Relaxed crystal structures

Mn5Al2B2 (Cmce), relaxed in r2SCAN:
{"group": "Cmce", "cell": {"a": 13.573, "b": 5.518, "c": 5.483}, "sites": [["Mn", "4a", 0, 0, 0], ["Mn", "16g", 0.1067, 0.1779, 0.3181], ["Al", "8d", 0.2335, 0, 0], ["B", "8f", 0, 0.1139, 0.6157]]}

MnAlB (C2/m), relaxed in r2SCAN:
{"group": "C2/m", "cell": {"a": 7.552, "b": 2.95, "c": 5.612, "beta": 91.37}, "sites": [["Mn", "4i", 0.1464, 0, 0.1452], ["Al", "4i", 0.1428, 0, 0.6252], ["B", "4i", 0.4237, 0, 0.107]]}

ScMn2BC (Cmcm), relaxed in r2SCAN:
{"group": "Cmcm", "cell": {"a": 3.287, "b": 10.073, "c": 6.575}, "sites": [["Sc", "4c", 0, 0.4586, 0.25], ["Mn", "8f", 0, 0.1764, 0.0627], ["B", "4c", 0, 0.7373, 0.25], ["C", "4a", 0, 0, 0]]}

ScMn2B (Cmcm), relaxed in r2SCAN:
{"group": "Cmcm", "cell": {"a": 3.3, "b": 9.323, "c": 6.766}, "sites": [["Sc", "4c", 0, 0.4486, 0.25], ["Mn", "8f", 0, 0.1591, 0.0602], ["B", "4c", 0, 0.7332, 0.25]]}

MnGaB (Cmcm), relaxed in r2SCAN:
{"group": "Cmcm", "cell": {"a": 3.239, "b": 13.243, "c": 3.06}, "sites": [["Mn", "4c", 0, 0.412, 0.25], ["Ga", "4c", 0, 0.1974, 0.25], ["B", "4c", 0, 0.0281, 0.25]]}
